Relaxed structures: Fm-3m Au(110) on Pm-3m LuPd(110)

4 cells of Au(110) on 3 of LuPd(110), with [1-10] along [1-11]; the film is strained by +1.1% and +1.1% in the plane and −1.4% along its normal. The learned potential PET-MAD placed the film on the substrate, for up to three pairs of terminations. DFT then relaxed up to 6 Å on each side of the interface, with the rest of the substrate held and the rest of the film rigid, and the same atoms of each slab alone.

The interface (Au32Lu15Pd15), relaxed in r2SCAN+rVV10:
62
Lattice="3.3955 4.802 0 -6.791 4.802 0 0 0 35.84" pbc="T T F"
Lu -3.398 4.789 7.084
Lu -0.002 4.789 7.084
Lu -3.398 9.591 7.084
Pd -1.699 2.385 7.348
Pd -5.094 7.187 7.348
Pd -1.699 7.187 7.348
Pd -5.093 4.794 9.423
Pd -1.698 4.794 9.423
Pd 1.698 4.794 9.423
Lu -0.001 2.394 9.567
Lu -3.397 7.196 9.567
Lu -0.001 7.196 9.567
Lu 0 0 11.919
Pd -1.698 2.401 11.919
Pd 1.698 2.401 11.919
Lu -3.395 4.802 11.919
Lu 0 4.802 11.919
Pd -1.698 7.203 11.919
Lu -3.394 2.402 14.219
Lu 0.047 2.435 14.305
Lu -3.44 7.173 14.304
Pd -1.697 4.804 14.37
Pd -5.179 4.76 14.476
Pd 1.788 4.849 14.479
Pd -1.475 2.557 16.483
Pd -1.917 7.052 16.482
Pd -5.091 7.202 16.547
Lu -3.399 4.49 16.739
Lu 0.006 5.119 16.742
Lu -6.79 4.802 17.076
Au 0.113 3.315 18.766
Au -3.498 6.291 18.767
Au -5.006 3.576 18.881
Au 1.619 6.032 18.881
Au -2.51 3.679 20.084
Au -0.876 5.929 20.084
Au 2.496 3.715 20.248
Au -5.881 5.893 20.248
Au -1.734 1.247 21.712
Au -0.02 3.582 21.658
Au -3.365 6.028 21.659
Au -1.651 8.362 21.712
Au -2.545 3.627 23.078
Au -5.934 6.011 23.099
Au -0.84 5.983 23.078
Au -4.242 8.402 23.099
Au -1.693 1.204 24.548
Au -5.088 3.604 24.548
Au 0.005 3.604 24.548
Au -3.39 6.005 24.548
Au -2.542 3.603 25.929
Au -5.937 6.004 25.929
Au -0.844 6.004 25.929
Au -4.24 8.405 25.929
Au 0.005 3.596 27.517
Au -3.39 5.997 27.517
Au 1.703 5.997 27.517
Au -1.693 8.398 27.517
Au -2.54 3.595 28.723
Au -5.936 5.996 28.723
Au -0.843 5.996 28.723
Au -4.238 8.397 28.723

The strained slab of Fm-3m Au(110) alone (Au32), relaxed in r2SCAN+rVV10:
32
Lattice="3.3955 4.802 0 -6.791 4.802 0 0 0 23.04" pbc="T T F"
Au -1.685 1.21 6.607
Au -5.083 3.609 6.61
Au 0.011 3.606 6.608
Au -3.387 6.011 6.611
Au -2.538 3.608 7.816
Au -5.934 6.009 7.824
Au -0.839 6.008 7.811
Au -4.236 8.411 7.816
Au -1.695 1.204 9.403
Au -5.09 3.606 9.405
Au 0.003 3.607 9.403
Au -3.389 6.005 9.405
Au 0.852 1.206 10.778
Au -2.543 3.605 10.778
Au 2.549 3.606 10.777
Au -0.845 6.007 10.777
Au -1.695 1.205 12.257
Au -5.091 3.606 12.257
Au 0.002 3.606 12.257
Au -3.393 6.007 12.257
Au 0.851 1.204 13.638
Au -2.544 3.605 13.638
Au 2.549 3.605 13.638
Au -0.847 6.006 13.638
Au 0.002 3.598 15.226
Au -3.393 5.999 15.226
Au 1.7 5.999 15.226
Au -1.695 8.399 15.226
Au -2.543 3.597 16.433
Au -5.939 5.998 16.433
Au -0.845 5.998 16.433
Au -4.241 8.399 16.433
